Relaxed surfaces of Sc2C (P-3m1)

Miller indices refer to the conventional cell with roughly a = 3.3 Å, c = 5.5 Å. A slab's termination, or an adsorbate's site, needn't be the most stable one. Unless it was free, the lattice is the bulk crystal's, which may come from another functional.

A (0001) slab (3 C and 6 Sc atoms), relaxed in PBEsol:
9
Lattice="3.2875 0 0 -1.6437 2.847 0 0 0 28.5927" pbc="T T F"
Sc 1.644 0.949 7.556
C 0 0 8.662
Sc 0 1.898 9.963
Sc 1.644 0.949 13.076
C 0 0 14.296
Sc 0 1.898 15.517
Sc 1.644 0.949 18.63
C 0 0 19.931
Sc 0 1.898 21.037

A (01-13) slab (10 C and 20 Sc atoms), relaxed in PBEsol:
30
Lattice="3.2875 0 0 -1.6437 10.2271 0 0 0 29.9893" pbc="T T F"
Sc 1.644 1.288 7.554
C 1.644 10.112 8.072
Sc 0 8.717 8.533
Sc 0 3.807 9.034
C 1.644 2.363 9.462
Sc 0 0.885 10.086
Sc 1.644 6.216 10.609
C 0 4.74 11.04
Sc 1.644 3.277 11.585
Sc 0 8.577 12.15
C 1.644 7.112 12.657
Sc 0 5.648 13.15
Sc 0 0.743 13.713
C 0 9.506 14.214
Sc 1.644 8.043 14.714
Sc 1.644 3.129 15.276
C 0 1.666 15.775
Sc 1.644 0.203 16.276
Sc 0 5.524 16.839
C 1.644 4.06 17.332
Sc 0 2.595 17.839
Sc 1.644 7.895 18.404
C 0 6.433 18.949
Sc 1.644 4.956 19.38
Sc 1.644 0.06 19.903
C 1.644 8.809 20.527
Sc 0 7.366 20.955
Sc 0 2.455 21.456
C 1.644 1.06 21.917
Sc 1.644 9.885 22.436

A (01-12) slab (8 C and 16 Sc atoms), relaxed in PBEsol:
24
Lattice="3.2875 0 0 0 8.0041 0 0 0 29.3097" pbc="T T F"
Sc 1.644 1.451 7.524
C 0 7.938 7.718
Sc 1.644 6.486 7.87
Sc 0 3.556 9.47
C 1.644 2.014 9.632
Sc 0 0.463 9.9
Sc 1.644 5.573 11.446
C 0 4.039 11.652
Sc 1.644 2.509 11.869
Sc 0 7.608 13.453
C 1.644 6.074 13.653
Sc 0 4.542 13.855
Sc 1.644 1.632 15.455
C 0 0.099 15.657
Sc 1.644 6.57 15.857
Sc 0 3.665 17.44
C 1.644 2.135 17.658
Sc 0 0.601 17.864
Sc 1.644 5.71 19.41
C 0 4.159 19.678
Sc 1.644 2.617 19.84
Sc 0 7.692 21.44
C 1.644 6.24 21.591
Sc 0 4.722 21.786

A (10-13) slab (10 C and 20 Sc atoms), relaxed in PBEsol:
30
Lattice="3.2875 0 0 1.6437 10.2271 0 0 0 32.0772" pbc="T T F"
Sc 3.287 2.339 8.839
Sc 3.287 9.123 9.123
C 1.644 1.095 9.423
Sc 1.644 6.321 10.502
C 1.644 8.601 10.464
Sc 3.287 0.569 11.007
C 3.287 6.143 11.98
Sc 3.287 8.379 12.104
Sc 3.287 3.896 12.163
Sc 1.644 6.068 13.592
C 1.644 3.838 13.688
Sc 1.644 1.587 13.811
Sc 1.644 9.417 15.22
C 3.287 1.475 15.339
Sc 3.287 3.74 15.262
C 3.287 9.24 16.738
Sc 3.287 6.974 16.815
Sc 1.644 1.297 16.857
Sc 1.644 9.128 18.267
C 1.644 6.877 18.389
Sc 1.644 4.647 18.486
Sc 3.287 6.819 19.914
Sc 3.287 2.336 19.973
C 3.287 4.572 20.097
Sc 3.287 10.146 21.07
C 1.644 2.114 21.613
Sc 1.644 4.394 21.576
C 1.644 9.62 22.654
Sc 3.287 1.592 22.954
Sc 3.287 8.376 23.238
